Relaxed surfaces of Tl2SnBeTe4 (I-42m)

Miller indices refer to the conventional cell with roughly a = 8.2 Å, c = 6.7 Å. A slab's termination, or an adsorbate's site, needn't be the most stable one. Unless it was free, the lattice is the bulk crystal's, which may come from another functional.

A (110) slab (3 Be, 3 Sn, 12 Te and 6 Tl atoms), relaxed in r2SCAN+rVV10:
24
Lattice="6.8067 0 0 3.4034 6.007 0 0 0 32.421" pbc="T T F"
Tl 6.976 3.042 7.585
Te 4.869 0.082 8.19
Be 3.404 0.018 10.195
Te 1.847 1.998 10.186
Te 5.304 4.002 10.226
Sn 10.168 5.967 10.174
Te 8.316 6.004 12.223
Tl 3.393 2.991 13.205
Tl 6.802 2.988 13.215
Te 4.905 5.988 14.195
Te 5.282 1.995 16.21
Te 8.697 3.974 16.21
Be 3.395 5.991 16.21
Sn 6.797 5.984 16.21
Te 4.905 5.988 18.226
Tl 3.393 2.991 19.216
Tl 6.802 2.988 19.206
Te 8.316 6.004 20.198
Be 3.404 0.018 22.226
Te 1.847 1.998 22.235
Te 5.304 4.002 22.195
Sn 10.168 5.967 22.247
Te 4.869 0.082 24.231
Tl 6.976 3.042 24.836

A (110) slab (3 Be, 3 Sn, 12 Te and 6 Tl atoms), relaxed in r2SCAN+rVV10 with the first 11 atoms held:
24
Lattice="6.8067 0 0 3.4034 6.007 0 0 0 31.432" pbc="T T F"
Te 4.914 0 12.218
Tl 3.403 3.003 13.207
Tl 6.807 3.003 13.207
Te 1.511 0 14.196
Be 0 0 16.21
Sn 3.403 0 16.21
Te 5.296 2.015 16.21
Te 8.699 3.992 16.21
Te 1.511 0 18.225
Tl 3.403 3.003 19.214
Tl 6.807 3.003 19.214
Tl 7.218 2.892 7.515
Tl 3.815 3.115 7.515
Te 5.155 0 8.08
Be 3.634 0 10.09
Te 2.155 2.043 10.086
Te 5.558 3.964 10.086
Sn 0.149 0 10.296
Te 4.956 0 19.996
Be 3.401 0 22.007
Sn 6.779 0 22.116
Te 1.88 2.004 22.125
Te 5.284 4.003 22.125
Te 4.797 0 23.984

A (100) slab (3 Be, 3 Sn, 12 Te and 6 Tl atoms), relaxed in r2SCAN+rVV10:
24
Lattice="6.8067 0 0 0 8.4952 0 0 0 25.7441" pbc="T T F"
Te 1.912 1.407 7.211
Te 4.895 7.088 7.211
Sn 0 0 8.566
Be 3.403 0 8.61
Tl 0 4.248 8.735
Tl 3.403 4.248 8.816
Te 4.951 1.43 10.072
Te 1.856 7.065 10.072
Te 1.503 2.828 11.44
Te 5.304 5.667 11.44
Tl 0 0 12.872
Tl 3.403 0 12.872
Be 0 4.248 12.872
Sn 3.403 4.248 12.872
Te 5.304 2.828 14.304
Te 1.503 5.667 14.304
Te 1.856 1.43 15.672
Te 4.951 7.065 15.672
Tl 3.403 4.248 16.928
Tl 0 4.248 17.009
Be 3.403 0 17.134
Sn 0 0 17.178
Te 4.895 1.407 18.533
Te 1.912 7.088 18.533

A (310) slab (4 Be, 4 Sn, 16 Te and 8 Tl atoms), relaxed in r2SCAN+rVV10 with the first 10 atoms held:
32
Lattice="6.8067 0 0 3.4034 13.432 0 0 0 26.0629" pbc="T T F"
Be 3.403 8.059 11.688
Sn 6.807 8.059 11.688
Te 1.511 1.785 12.573
Te 1.892 6.257 12.589
Tl 3.403 12.089 13.031
Tl 6.807 12.089 13.031
Te 5.296 4.488 13.474
Te 4.914 8.96 13.49
Sn 3.403 2.686 14.375
Be 6.807 2.686 14.375
Te 8.379 12.638 7.027
Tl 7.186 9.794 7.842
Te 1.963 1.834 7.909
Tl 3.786 9.513 7.98
Sn 0.057 0.111 8.829
Be 3.469 0.094 8.802
Te 5.318 11.701 9.801
Te 4.901 7.148 9.869
Tl 3.209 3.745 10.477
Tl 6.642 3.949 10.572
Te 4.96 0.877 10.678
Te 8.703 9.866 10.717
Te 8.448 9.796 15.047
Te 5.313 0.901 15.217
Tl 7.075 6.622 15.543
Tl 3.619 7.079 15.862
Te 5.317 12.564 15.96
Te 1.501 3.547 16.142
Be 6.832 10.741 16.874
Sn 3.414 10.833 16.999
Te 5.323 8.995 17.82
Te 8.247 11.569 18.658

A (321) slab (5 Be, 5 Sn, 20 Te and 10 Tl atoms), relaxed in r2SCAN+rVV10 with the first 16 atoms held:
40
Lattice="6.9041 0 0 -1.4843 15.9778 0 0 0 24.813" pbc="T T F"
Te 0.82 2.446 10.678
Be 5.226 2.744 10.799
Tl 4.484 10.733 10.799
Te -0.551 13.695 10.933
Te 1.126 10.207 11.653
Sn 3.549 5.488 11.912
Tl 2.807 13.477 11.912
Te 0.863 6.093 12.158
Te 4.369 7.934 12.905
Tl 2.613 0.243 13.026
Be 1.871 8.232 13.026
Te 4.482 3.205 13.16
Te 4.675 15.695 13.88
Tl 0.936 2.987 14.139
Sn 0.193 10.976 14.139
Te 4.412 11.581 14.384
Te -0.605 15.224 7.169
Tl 2.508 2.028 7.679
Te -0.904 11.173 7.724
Sn 1.603 10.524 8.439
Te 2.668 12.996 8.429
Be 0.166 13.31 8.537
Te 2.857 8.17 8.575
Tl 1.169 5.219 8.817
Te 4.477 4.722 9.408
Sn 5.41 15.943 9.648
Tl 6.119 7.913 9.77
Te 4.226 0.627 9.971
Te 1.019 13.414 15.125
Tl 5.855 5.5 15.26
Te 1.011 8.622 15.309
Be 5.413 13.747 15.28
Te 2.663 5.248 16.225
Tl 4.059 8.207 16.323
Sn 5.199 0.423 16.395
Te 2.532 1.095 16.565
Be 3.688 3.22 16.759
Te 6.025 2.893 17.308
Tl 2.77 11.721 17.283
Te 4.794 14.178 17.612
